Relaxed surfaces of Ag2Ga2TeSe3 (C2)

Miller indices refer to the conventional cell with roughly a = 13.0 Å, b = 6.1 Å, c = 6.2 Å, beta = 117.5°. A slab's termination, or an adsorbate's site, needn't be the most stable one. Unless it was free, the lattice is the bulk crystal's, which may come from another functional.

A (001) slab (6 Ag, 6 Ga, 9 Se and 3 Te atoms), relaxed in r2SCAN+rVV10 with the first 10 atoms held:
24
Lattice="6.0104 0 0 3.0052 6.3147 0 0 0 29.841" pbc="T T F"
Se 4.428 1.753 11.762
Ag 6.047 3.663 12.64
Te 4.331 5.715 13.317
Ag 3.042 1.452 13.995
Se 7.433 3.362 14.873
Ga 2.89 5.209 15.421
Se 4.581 0.829 16.037
Ga 5.896 2.764 16.654
Se 4.428 4.611 17.201
Ag 3.042 0.206 18.079
Te 3.784 2.971 7.49
Ag 5.863 1.549 8.14
Ag 5.658 4.314 8.939
Se 1.552 0.394 9.523
Ga 2.999 2.37 9.877
Se 7.621 4.247 10.619
Ga 8.893 6.228 11.224
Te 1.316 2.263 18.754
Ag 3.282 4.091 19.532
Se 7.566 6.066 20.197
Ga 5.916 1.712 20.879
Ga 5.577 5.649 21.404
Se 4.576 3.534 21.728
Se 1.491 1.053 22.532

A (101) slab (10 Ag, 10 Ga, 15 Se and 5 Te atoms), relaxed in r2SCAN+rVV10:
40
Lattice="6.0104 0 0 0 16.4144 0 0 0 23.08" pbc="T T F"
Se 1.437 10.654 6.9
Te 1.114 15.083 6.964
Se 1.689 6.804 7.189
Se 1.428 2.97 7.532
Ag 2.457 12.862 7.818
Ga 2.514 8.938 7.934
Ag 2.637 0.625 7.976
Ga 2.611 4.892 8.209
Ag 0.377 11.198 9.238
Ga 0.032 15.141 9.251
Ga 5.929 2.766 9.411
Se 4.648 4.876 9.368
Se 4.549 13.19 9.412
Ag 0.362 6.98 9.466
Se 4.657 0.757 9.553
Te 4.482 9.048 9.559
Ga 3.083 13.237 11.315
Se 1.498 15.087 11.269
Ag 3.008 5.281 11.415
Te 1.402 3.039 11.54
Se 1.702 11.247 11.54
Ag 3.008 0.798 11.665
Se 1.498 7.406 11.811
Ga 3.083 9.256 11.765
Se 4.657 5.322 13.527
Te 4.482 13.446 13.521
Ag 0.362 15.513 13.614
Se 4.648 1.203 13.712
Ga 5.929 3.313 13.669
Se 4.549 9.303 13.668
Ga 0.032 7.352 13.829
Ag 0.377 11.295 13.842
Ga 2.611 1.187 14.871
Ag 2.637 5.454 15.104
Ga 2.514 13.556 15.146
Ag 2.457 9.631 15.262
Se 1.428 3.109 15.548
Se 1.689 15.689 15.891
Te 1.114 7.41 16.116
Se 1.437 11.84 16.18

A (20-1) slab (6 Ag, 6 Ga, 9 Se and 3 Te atoms), relaxed in r2SCAN+rVV10 with the first 10 atoms held:
24
Lattice="6.0104 0 0 3.0052 6.4452 0 0 0 29.4439" pbc="T T F"
Se 7.433 5.633 11.585
Ag 6.047 3.587 12.529
Se 1.576 1.529 13.098
Ag 3.042 5.917 13.668
Se 4.428 3.87 14.612
Ga 2.89 2.047 15.062
Te 4.331 0 15.763
Ga 5.896 4.399 16.464
Se 1.423 2.575 16.915
Ag 6.047 0.529 17.859
Se 8.045 4.567 7.459
Ag 6.045 5.852 8.078
Ag 6.384 3.022 8.676
Se 1.293 0.59 9.356
Ga 2.795 5.1 9.641
Te 4.308 3.091 10.427
Ga 2.903 1.008 11.14
Se 4.624 4.938 18.432
Ag 2.775 3.167 19.101
Se 4.277 1.023 19.776
Ga 5.927 5.493 20.41
Ga 6.243 1.364 21.016
Te 7.407 3.605 21.421
Se 4.322 6.055 22.077

A (11-1) slab (6 Ag, 6 Ga, 9 Se and 3 Te atoms), relaxed in r2SCAN+rVV10 with the first 8 atoms held:
24
Lattice="6.9933 0 0 -1.8303 6.8718 0 0 0 25.3591" pbc="T T F"
Te 4.444 5.706 11.496
Ga 4.282 3.113 11.579
Ag 0.041 6.651 11.61
Se 1.97 2.408 11.674
Se 5.483 2.395 13.563
Ga 0.788 3.154 13.649
Ag 3.328 6.655 13.834
Se 0.908 5.569 13.863
Te 1.772 2.308 6.643
Se 4.473 6 7.398
Ga 1.413 0.173 7.897
Ag 3.85 3.455 7.925
Ag 1.053 2.954 9.21
Se 1.038 5.78 9.302
Ga 3.288 6.695 9.364
Se 5.393 2.227 9.626
Te 1.934 2.118 15.724
Ga -0.196 6.403 15.864
Se 4.516 5.558 15.974
Ag 4.652 2.768 16.096
Ga 3.093 6.828 17.404
Ag 0.226 3.245 17.511
Se 0.968 5.795 17.88
Se 5.243 1.947 18.514

A (110) slab (6 Ag, 6 Ga, 9 Se and 3 Te atoms), relaxed in r2SCAN+rVV10 with the first 10 atoms held:
24
Lattice="6.1444 0 0 -2.9367 6.3468 0 0 0 29.4817" pbc="T T F"
Te 3.208 1.45 11.694
Ag 1.826 5.662 12.494
Se -0.012 3.856 13.097
Ag 1.653 1.96 13.916
Se -2.801 6.256 14.561
Ga -1.356 4.377 15.043
Se 3.491 2.453 15.755
Ga 4.835 0.543 16.394
Te 0.271 4.951 16.988
Ag 1.826 2.816 17.788
Se 2.607 0.234 7.578
Ag 4.546 1.65 8.141
Ag 1.432 5.227 8.93
Se 0.261 2.824 9.291
Ga 1.671 0.829 9.664
Se 3.511 5.298 10.462
Ga -1.293 3.367 11.086
Se -0.029 1.014 18.391
Ag -1.167 5.615 19.246
Se 3.467 3.457 19.764
Ga 4.8 1.461 20.388
Ga 1.507 3.875 20.997
Se 0.498 6.001 21.234
Te 0.331 2.038 22.266

A (210) slab (12 Ag, 12 Ga, 18 Se and 6 Te atoms), relaxed in r2SCAN+rVV10 with the first 16 atoms held:
48
Lattice="6.1444 0 0 0.2711 16.4166 0 0 0 24.8546" pbc="T T F"
Te 0.271 8.844 11.293
Ga 1.852 14.936 11.314
Se 6.133 4.662 11.351
Ag 1.826 6.565 11.362
Ga 1.898 10.87 11.356
Se 0.554 12.885 11.367
Se 0.136 0.453 11.463
Ag 1.653 2.603 11.515
Te 3.479 14.852 13.34
Ga 4.835 0.462 13.403
Se 3.491 2.476 13.414
Ga 4.789 4.527 13.361
Se 3.196 10.669 13.398
Ag 5.033 12.573 13.409
Se 3.343 6.461 13.51
Ag 4.861 8.61 13.561
Te 6.325 13.328 6.658
Se 0.264 0.86 7.069
Se 5.981 9.002 7.112
Se 0.105 4.788 7.388
Ag 1.23 11.075 7.84
Ga 1.422 15.165 7.767
Ga 1.23 2.819 7.97
Ag 1.308 7.116 7.998
Ag 5.252 12.809 9.125
Ag 4.868 0.37 9.198
Ga 4.868 8.975 9.156
Te 3.352 2.735 9.327
Ga 4.819 4.948 9.325
Se 3.496 6.917 9.341
Se 3.211 14.939 9.311
Se 3.356 10.911 9.412
Se 0.015 0.419 15.439
Te 0.265 4.432 15.422
Se 0.59 8.483 15.413
Ga 1.847 10.501 15.408
Se 0.533 12.6 15.469
Ga 1.982 6.443 15.564
Ag 2.173 2.405 15.706
Ag 2.014 14.836 15.699
Ga 4.703 12.624 16.723
Ag 4.576 8.226 16.76
Ga 4.342 0.279 16.951
Ag 4.193 4.156 17.071
Te 3.374 10.618 17.53
Se 3.041 6.396 17.635
Se 3.776 14.576 17.678
Se 3.231 1.944 18.029

A (30-1) slab (12 Ag, 12 Ga, 18 Se and 6 Te atoms), relaxed in r2SCAN+rVV10:
48
Lattice="6.0104 0 0 0 16.8154 0 0 0 24.8828" pbc="T T F"
Se 1.376 11.193 6.848
Te 1.161 15.182 6.991
Se 1.778 6.867 7.139
Se 1.413 2.326 7.538
Ag 0.476 4.809 7.833
Ag 0.459 8.978 7.856
Ga 0.314 12.911 7.906
Ga 0.195 0.428 8.194
Ag 2.676 10.701 9.055
Ga 2.763 6.782 9.244
Ag 2.786 14.782 9.197
Se 4.138 0.336 9.274
Te 4.285 4.606 9.404
Ga 2.875 2.468 9.456
Se 4.38 8.642 9.456
Se 4.524 12.811 9.457
Ag 5.959 0.184 11.155
Se 1.437 6.723 11.31
Se 1.518 2.275 11.449
Ga 5.832 8.536 11.382
Se 1.313 14.71 11.446
Ag 0.058 4.493 11.505
Te 1.321 10.695 11.471
Ga 5.805 12.797 11.527
Te 4.326 0.007 13.412
Ag 3.063 6.209 13.378
Se 4.523 8.428 13.434
Se 4.318 12.808 13.437
Ga 2.8 14.721 13.356
Ga 2.827 2.166 13.501
Se 4.442 3.979 13.573
Ag 2.954 10.518 13.728
Se 1.375 2.06 15.427
Ga 5.88 8.235 15.426
Se 1.519 14.707 15.426
Te 1.279 6.096 15.478
Ga 5.769 3.92 15.639
Se 1.133 10.367 15.608
Ag 5.791 12.736 15.686
Ag 5.681 0.001 15.828
Ga 3.2 10.274 16.689
Ag 3.464 1.725 17.027
Ag 3.481 5.894 17.05
Ga 3.319 14.607 16.977
Se 4.418 8.376 17.345
Se 4.783 3.835 17.744
Te 4.166 12.336 17.892
Se 4.381 16.324 18.035
